Relaxed structures: amorphous Si74Mg18B8 oxynitride with 15% N

A learned potential made each cell by melting and quenching, and DFT then relaxed it at 0 K.

A cell of the glass, with its volume free (B3Mg7N9O52Si27), relaxed in r2SCAN+rVV10:
98
Lattice="10.9579 0 0 0 10.9579 0 0 0 10.9579" pbc="T T T"
Si 5.676 0.625 0.109
N 7.048 4.43 0.074
O 4.269 10.723 0.151
Si 5.6 3.612 0.514
O 4.103 8.178 0.599
O 8.878 6.242 0.845
Si 9.656 7.65 0.825
N 5.657 2.034 0.85
O 6.856 10.599 0.897
O 8.443 8.766 1.098
Si 1.009 3.027 1.238
Si 7.456 5.565 1.22
O 6.204 6.79 1.236
Si 3.692 9.643 1.206
O 2.107 9.694 1.492
O 0.103 4.347 1.565
O 10.942 8.204 1.562
O 2.501 3.485 1.744
O 4.982 4.356 1.937
O 0.498 1.827 2.213
Si 1.022 9.008 2.501
O 4.473 9.787 2.588
Si 3.601 4.067 2.738
Mg 7.66 9.804 2.658
O 7.313 5.232 2.791
Si 10.747 4.89 3.073
Mg 5.531 6.06 3.083
O 10.005 6.257 3.199
O 3.519 5.674 3.313
O 1.742 7.755 3.285
N 0.226 10.297 3.382
O 8.829 0.202 3.564
Si 0.717 0.992 3.612
O 9.219 8.868 3.635
B 9.746 10.119 3.602
O 9.815 3.695 3.73
O 2.326 0.93 3.815
O 1.197 5.085 3.909
O 3.805 3.119 4.039
Si 2.174 6.388 4.033
Si 4.752 9.96 4.188
Mg 7.93 4.248 4.306
N 6.438 9.648 4.288
O 4.876 0.697 4.37
Si 3.547 1.609 4.588
Mg 9.291 7.249 4.611
B 9.719 2.637 4.652
O 6.21 7.148 4.71
Mg 7.269 0.65 4.841
B 6.779 8.445 4.88
N 10.908 1.853 4.969
N 8.415 2.525 5.24
N 3.773 9.165 5.193
O 6.077 4.642 5.532
O 8.392 5.782 5.499
O 2.458 6.765 5.561
O 7.874 8.368 5.768
Si 6.853 6.009 5.876
O 3.194 1.671 6.17
Si 3.121 8.129 6.254
O 0.567 10.915 6.589
Si 0.008 1.475 6.679
N 6.759 1.207 6.836
Si 8.142 2.197 6.9
Mg 5.775 3.358 7.054
O 1.94 8.77 7.196
O 9.495 1.436 7.393
N 6.643 6.727 7.444
O 4.071 7.433 7.402
Si 7.55 8.219 7.373
O 4.605 10.894 7.629
Si 3.478 1.066 7.654
O 0.829 2.411 7.759
O 7.638 3.446 7.841
O 6.75 9.529 7.776
Si 1.307 10.108 7.774
Si 6.178 0.086 7.947
O 9.062 8.214 7.935
O 4.617 4.84 7.96
Si 5.072 6.45 8.125
O 2.297 0.272 8.418
O 4.078 2.426 8.382
O 0.204 9.713 8.878
Si 3.693 3.908 9.022
O 2.129 4.239 8.955
Si 0.715 3.365 9.132
O 10.292 4.114 9.21
Si 9.81 8.94 9.178
O 6.31 0.447 9.541
Mg 8.418 4.121 9.507
O 5.02 6.594 9.723
O 8.737 10.012 9.809
O 10.055 7.756 10.219
O 6.528 8.532 10.271
O 4.355 4.024 10.45
O 0.989 2.632 10.622
Si 5.433 7.528 10.944
Si 7.618 9.558 10.866

A cell of the glass, with its volume free (B3Mg6N9O51Si27), relaxed in r2SCAN+rVV10:
96
Lattice="10.4675 0 0 0 10.4675 0 0 0 10.4675" pbc="T T T"
O 9.049 4.456 0.209
O 7.229 0.452 0.288
O 5.941 4.863 0.324
O 9.682 9.959 0.259
Si 9.008 6.049 0.611
Si 1.462 6.134 0.596
O 2.502 7.373 0.606
O 2.087 4.758 1.092
O 0.459 2.661 1.178
Si 9.331 3.105 1.242
N 3.066 2.231 1.341
O 0.015 6.403 1.275
O 5.403 2.018 1.419
Si 5.085 8.435 1.51
Si 6.858 1.301 1.625
O 7.836 2.581 1.662
O 1.293 9.752 1.714
Si 1.801 3.294 1.805
Si 6.124 5.591 1.75
O 7.758 6.341 1.777
O 5.087 6.807 1.825
O 6.674 8.762 1.831
Si 10.134 9.866 1.894
B 4.242 2.074 2.136
O 9.291 8.467 2.289
Si 7.811 7.935 2.622
N 4.129 9.254 2.606
O 9.544 3.941 2.693
O 9.57 0.524 2.826
Si 2.465 9.458 2.877
O 6.783 0.653 3.08
O 6.087 4.774 3.101
O 1.947 3.535 3.38
O 4.351 2.086 3.536
O 1.614 8.267 3.601
O 2.426 0.296 3.863
Mg 6.262 2.985 3.926
Mg 5.789 9.72 4.031
Si 9.407 3.376 4.208
N 7.281 7.789 4.209
Mg 8.459 0.686 4.45
O 8.056 2.58 4.506
B 1.552 2.907 4.535
Si 3.4 1.277 4.704
N 0.231 2.478 4.832
O 1.76 5.942 4.801
Mg 5.935 5.877 4.879
Si 1.081 7.442 4.862
O 9.928 7.473 4.98
O 9.372 4.764 5.07
O 4.541 0.452 5.526
Si 8.386 7.653 5.494
O 6.942 0.058 5.598
N 2.406 2.318 5.551
O 6.001 4.025 5.596
O 4.347 6.387 5.751
O 9.873 0.37 6.043
Si 2.813 6.332 6.046
Si 0.864 1.381 6.128
O 7.828 6.301 6.32
N 1.966 7.836 6.284
Si 8.825 5.048 6.518
O 1.885 0.109 6.639
Si 5.817 0.507 6.618
O 8.402 8.745 6.656
Si 6.371 3.548 7.054
O 6.027 1.988 7.288
O 8.045 3.803 7.296
O 2.341 5.285 7.264
Si 9.433 9.83 7.288
Si 1.789 9.115 7.404
O 0.4 2.169 7.58
O 10.04 5.26 7.587
O 5.453 9.963 7.827
N 0.243 9.107 8.058
O 5.816 4.532 8.202
Si 1.083 5.218 8.219
O 8.517 0.166 8.418
B 1.235 2.506 8.599
N 3.042 8.833 8.618
Mg 9.337 3.488 8.808
O 1.001 3.811 9.056
Si 4.453 9.767 9.094
O 2.085 1.711 9.236
O 4.015 6.112 9.37
O 1.065 6.293 9.435
Si 4.917 4.768 9.508
O 3.99 3.457 9.605
Mg 10.145 8.225 9.671
O 4.318 0.76 9.772
Si 3.521 7.623 9.775
O 8.713 7.001 9.876
Si 8.65 0.545 9.973
Si 3.42 2.038 10.128
O 9.176 2.077 10.109
N 4.833 8.593 10.301

A cell of the glass, with its volume free (B3Mg7N9O52Si27), relaxed in r2SCAN+rVV10:
98
Lattice="10.7063 0 0 0 10.7063 0 0 0 10.7063" pbc="T T T"
O 9.14 3.882 0.035
Mg 5.288 6.259 0.25
N 6.36 10.201 0.296
Si 5.425 0.819 0.351
Mg 4.984 8.741 0.37
Si 1.931 6.683 0.606
O 8.998 0.341 0.749
O 0.213 2.431 0.669
Si 3.289 3.99 0.658
O 4.94 4.376 0.695
Si 8.5 5.045 0.968
O 6.182 2.079 1.078
O 4.04 0.272 1.174
O 2.464 5.223 1.232
O 3.238 2.706 1.595
Si 6.013 3.538 1.7
O 9.559 5.942 1.776
O 5.4 7.337 1.85
O 7.415 4.292 1.919
O 1.271 7.32 1.979
B 8.9 0.538 2.091
O 1.581 0.931 2.189
Si 3.196 1.197 2.215
Si 0.351 2.03 2.325
Si 10.507 7.015 2.579
O 9.84 8.474 2.834
O 7.986 10.429 2.805
N 9.616 1.457 2.894
O 5.325 3.438 3.135
O 0.901 3.243 3.281
Si 5.766 7.691 3.381
Si 8.522 9.073 3.526
O 7.396 7.966 3.559
O 5.201 9.247 3.554
N 4.073 1.048 3.723
O 2.491 9.598 3.821
O 10.654 6.358 4.052
Si 5.256 2.227 4.218
Si 4.031 10.075 4.245
Mg 8.388 1.083 4.488
N 5.403 6.626 4.642
O 6.638 1.684 4.721
Si 1.103 3.505 4.858
O 8.982 9.822 4.968
O 1.856 4.972 5.143
O 4.555 3.162 5.419
Si 0.862 6.307 5.37
Si 2.128 9.153 5.37
O 2.051 2.375 5.539
O 1.837 7.569 5.505
O 10.419 3.545 5.686
Mg 4.318 5.238 5.719
O 8.055 6.774 5.95
N 3.737 9.552 5.884
O 0.823 9.99 5.874
Si 6.408 6.79 6.008
Si 9.969 9.914 6.3
Si 3.391 2.591 6.413
O 6.173 8.321 6.645
N 10.565 6.057 6.719
O 5.984 5.431 6.863
O 9.521 0.627 6.974
Si 10.267 4.399 7.115
Si 9.177 7.01 7.077
O 9.729 8.565 7.134
Si 4.714 8.849 7.129
O 3.895 1.362 7.235
O 3.294 3.944 7.313
Mg 7.067 3.896 7.41
O 8.841 4.349 7.717
O 4.053 7.469 7.681
O 7.419 2.085 7.828
O 0.77 3.827 8.092
Si 8.633 1.21 8.293
O 2.28 5.954 8.361
O 1.922 8.595 8.414
O 4.739 9.899 8.369
Si 2.227 4.389 8.481
O 8.609 6.905 8.597
Si 3.87 0.554 8.658
Si 2.907 7.371 8.84
B 1.587 9.773 9.09
O 8.239 10.578 9.066
N 2.322 0.274 9.195
O 9.773 1.966 9.371
O 4.768 1.445 9.696
O 6.037 7.557 9.707
Mg 10.26 8.021 9.73
O 0.357 9.748 9.707
O 2.791 3.725 9.848
Si 7.613 7.325 9.88
Mg 0.653 0.852 10.199
O 0.689 6.599 10.313
B 9.865 2.798 10.485
N 3.34 7.339 10.502
Si 7.965 10.007 10.585
O 7.508 5.87 10.703
N 8.523 8.438 10.695

A cell of the glass, with its volume free (B3Mg6N9O51Si27), relaxed in r2SCAN+rVV10:
96
Lattice="10.6559 0 0 0 10.6559 0 0 0 10.6559" pbc="T T T"
Si 0.365 6.546 0.076
Mg 10.141 9.575 0.089
O 4.806 1.116 0.208
O 2.312 1.238 0.187
N 8.096 10.267 0.288
O 8.048 4.224 0.441
O 0.834 8.072 0.549
Mg 8.376 1.895 0.552
O 9.512 6.371 0.643
O 5.935 5.865 0.832
B 2.267 8.427 0.831
Si 5.376 2.417 1.028
O 1.325 5.545 0.957
N 10.381 0.989 1.053
Si 0.879 4.025 1.41
O 7.443 7.98 1.441
Si 8.895 5.134 1.511
Si 7.906 9.505 1.711
O 6.712 1.847 1.841
Si 6.679 6.702 1.981
O 4.361 3.05 2.08
O 10.051 4.211 2.129
Mg 2.918 1.506 2.179
N 2.716 8.548 2.161
O 1.866 3.229 2.356
O 9.464 9.575 2.354
Si 10.402 0.296 2.61
O 7.824 5.708 2.595
Mg 4.629 9.231 2.575
O 6.719 9.999 2.725
O 4.563 0.532 2.826
O 1.382 0.072 2.929
O 5.489 7.261 3.001
Si 6.139 0.873 3.183
Mg 3.411 4.085 3.426
Si 1.989 9.258 3.468
O 9.822 0.84 4.023
O 0.789 8.645 4.358
O 3.265 9.581 4.463
N 6.695 1.308 4.63
O 4.937 5.272 4.596
Si 5.54 6.803 4.597
O 2.28 4.466 4.862
O 7.087 7.054 4.939
O 0.407 2.58 5.363
O 4.961 2.865 5.441
O 4.507 7.611 5.506
O 9.061 8.631 5.506
Si 10.199 1.232 5.582
B 6.145 2.017 5.655
Si 0.006 8.862 5.768
Si 1.278 3.842 5.904
Si 3.846 9.079 5.891
Si 5.19 4.349 5.977
Si 8.018 7.601 6.18
O 6.626 4.937 6.379
O 5.099 9.971 6.408
N 0.239 10.469 6.415
O 9.011 1.581 6.585
O 0.405 5.01 6.645
O 0.399 7.659 6.768
O 6.585 2.216 6.975
O 2.742 8.952 7.004
O 2.106 3.1 7.109
N 8.761 6.392 7.151
O 6.934 8.238 7.169
O 4.257 4.681 7.301
Si 10.459 6.292 7.428
Si 8.061 2.303 7.689
Si 7.629 5.185 7.665
Si 5.838 9.288 7.698
O 8.523 3.863 7.825
Si 3.157 3.708 8.118
Si 0.241 10.427 8.154
Mg 4.773 6.433 8.501
O 4.744 8.397 8.503
O 2.812 7.037 8.61
O 6.635 10.307 8.599
Si 2.922 8.9 8.724
O 9.419 9.893 8.763
O 3.49 10.534 8.817
B 1.961 6.039 8.889
O 1.217 9.361 8.887
O 0.497 1.189 8.967
O 3.764 2.499 8.951
N 6.615 5.567 8.952
O 2.548 4.808 9.129
N 0.498 6.233 9.057
N 8.192 1.68 9.224
Si 8.007 0.037 9.344
Si 3.609 1.118 9.77
Si 6.618 4.802 10.407
O 3.077 8.656 10.441
Si 0.727 1.656 10.517
O 5.755 3.452 10.517
O 0.603 3.266 10.634

A cell of the glass, with its volume free (B3Mg7N9O52Si27), relaxed in r2SCAN+rVV10:
98
Lattice="10.8232 0 0 0 10.8232 0 0 0 10.8232" pbc="T T T"
N 10.523 0.634 0.119
Si 9.43 5.485 0.093
O 5.324 2.454 0.172
Mg 6.104 5.482 0.198
Si 8.074 8.014 0.191
O 3.476 8.846 0.153
O 6.601 7.357 0.401
Si 10.316 9.808 0.647
O 3.948 5.459 0.659
N 8.678 9.521 0.658
O 9.148 6.862 0.84
O 3.615 0.324 0.85
Si 2.654 4.491 0.877
O 2.852 2.89 1.022
Si 4.086 1.863 1.086
O 10.143 4.422 1.059
O 7.685 1.774 1.321
Si 6.351 2.544 1.489
O 6.535 4.199 1.784
Mg 3.994 9.475 1.88
O 1.661 4.861 2.149
O 0.33 9.692 2.071
N 5.013 2.011 2.527
Si 0.09 4.564 2.463
O 5.794 9.356 2.497
O 7.561 6.358 2.883
O 10.49 3.249 3.326
Si 6.79 4.932 3.253
O 10.264 5.805 3.297
O 3.593 8.196 3.382
O 9.436 8.219 3.388
O 7.897 0.019 3.5
Mg 5.625 7.505 3.501
Si 10.65 9.246 3.507
Si 8.971 6.717 3.637
Si 6.452 10.141 3.705
N 5.369 5.478 3.941
O 7.937 4.023 3.985
Si 4.688 1.729 4.164
O 5.52 0.374 4.519
O 3.126 1.335 4.529
Si 9.349 3.383 4.487
N 1.194 8.982 4.573
N 10.244 10.462 4.633
Si 2.701 8.282 4.685
Si 8.774 0.406 4.8
O 6.634 8.851 4.779
O 8.954 1.965 5.136
O 5.066 3.022 5.067
Si 4.717 4.627 5.227
O 8.478 6.597 5.167
B 0.674 10.195 5.275
O 10.095 4.196 5.648
O 3.089 4.718 5.606
O 3.265 7.806 6.04
O 1.308 0.164 6.139
Si 2.606 1.131 6.08
O 7.872 10.761 6.083
B 8.916 7.161 6.341
Si 7.054 9.296 6.346
O 5.473 5.186 6.577
O 2.114 2.527 6.701
O 3.715 0.396 6.93
N 8.381 8.358 6.862
Si 2.41 4.081 6.972
O 9.931 6.503 6.985
Si 10.113 4.9 7.086
N 5.747 9.499 7.32
O 6.03 1.461 7.613
Mg 4.195 8.259 7.645
N 0.945 4.73 7.66
Si 5.113 0.197 7.771
Mg 7.862 1.111 7.762
O 8.765 4.33 7.842
O 3.563 4.274 8.131
Si 4.962 5.131 8.102
O 10.723 8.793 8.118
Si 9.066 8.933 8.359
O 4.632 6.598 8.727
O 8.679 10.458 8.702
O 2.564 9.242 8.758
O 6.178 4.447 8.979
Si 7.764 3.869 9.051
Si 1.127 8.518 9.118
Si 1.051 5.462 9.193
O 1.746 6.959 9.22
O 8.064 2.329 9.291
O 4.585 10.782 9.32
O 8.473 7.858 9.411
O 10.344 5.687 9.608
O 2.023 0.584 9.833
Si 3.287 10.247 10.092
O 1.794 4.632 10.329
Mg 3.589 7.037 10.333
B 0.868 0.715 10.379
O 8.049 4.802 10.39
O 0.557 8.868 10.583
Mg 8.436 0.752 10.653

A cell of the glass, with its volume free (B3Mg7N9O52Si27), relaxed in r2SCAN+rVV10:
98
Lattice="11.2407 0 0 0 11.2407 0 0 0 11.2407" pbc="T T T"
O 9.709 2.778 0.006
Si 0.882 6.041 0.35
Mg 8.889 7.082 0.285
O 11.126 7.305 0.291
Si 10.868 8.956 0.295
Mg 4.345 1.009 0.361
O 7.809 5.475 0.376
N 8.265 0.221 0.832
O 5.429 2.527 0.849
B 3.806 8.249 0.949
O 0.811 3.002 1.139
N 9.424 8.893 1.122
O 0.823 9.716 1.064
Si 4.516 3.808 1.167
O 5.174 7.804 1.186
O 5.598 5.033 1.498
Si 7.243 4.996 1.769
Si 8.512 10.071 1.841
O 1.231 5.472 1.913
N 2.783 7.942 1.866
O 7.075 9.366 2.185
O 4.352 0.671 2.298
O 7.664 3.513 2.321
Si 1.569 9.011 2.34
Si 0.551 4.01 2.422
Mg 6.129 1.795 2.54
O 3.58 3.568 2.474
O 10.199 4.353 2.457
Si 5.783 8.492 2.573
O 7.861 6.049 2.857
O 9.578 1.913 3.125
O 2.206 10.364 3.122
Si 9.083 3.443 3.188
Mg 2.604 6.429 3.155
O 4.692 9.486 3.167
O 9.147 10.585 3.313
Si 3.8 10.793 3.276
O 0.589 8.313 3.408
O 5.908 7.349 3.696
O 0.963 3.682 3.941
Si 8.805 0.813 4.084
Si 3.951 3.843 4.082
N 7.175 1.155 4.151
O 5.399 3.008 4.166
O 3.756 5.405 4.239
Mg 10.086 8.819 4.224
Si 7.32 6.748 4.26
O 8.805 4.007 4.669
N 8.2 8.037 4.863
O 3.716 11.135 4.86
Mg 1.448 10.796 5.027
O 3.086 3.002 5.15
O 1.05 1.335 5.262
Si 6.32 2.09 5.264
Si 1.479 2.836 5.323
O 7.07 5.509 5.303
B 7.652 4.282 5.391
O 9.58 0.932 5.502
O 10.986 9.946 5.629
O 7.077 3.263 6.105
Si 7.431 8.944 6.082
Si 4.672 11.013 6.201
O 5.453 1.196 6.302
N 5.69 9.632 6.266
O 8.41 10.178 6.364
Si 9.871 10.852 6.397
O 1.056 3.536 6.779
O 3.466 10.891 7.292
N 7.047 8.178 7.564
B 5.787 8.983 7.556
O 10.167 11.109 7.95
O 2.626 1.992 8.16
Si 1.675 3.283 8.279
Si 2.781 0.438 8.566
O 2.548 4.563 8.749
O 1.313 11.019 8.774
N 5.39 9.157 8.943
Si 7.068 8.619 9.193
Si 11.047 10.809 9.256
O 0.616 2.936 9.523
O 7.867 9.976 9.644
O 4.662 5.99 9.779
N 3.704 0.214 9.91
O 10.88 9.339 9.946
O 7.869 1.289 9.954
Si 3.307 5.247 10.013
Si 4.555 10.042 10.112
O 7.429 7.549 10.298
O 10.522 0.566 10.432
Si 7.321 11.128 10.631
O 2.196 6.244 10.719
Si 9.172 1.287 10.98
Si 11.222 3.325 10.968
O 11.117 4.941 10.957
Mg 6.044 6.387 10.97
O 3.696 9.074 11.111
O 5.798 10.771 11.077
O 3.524 4.077 11.17
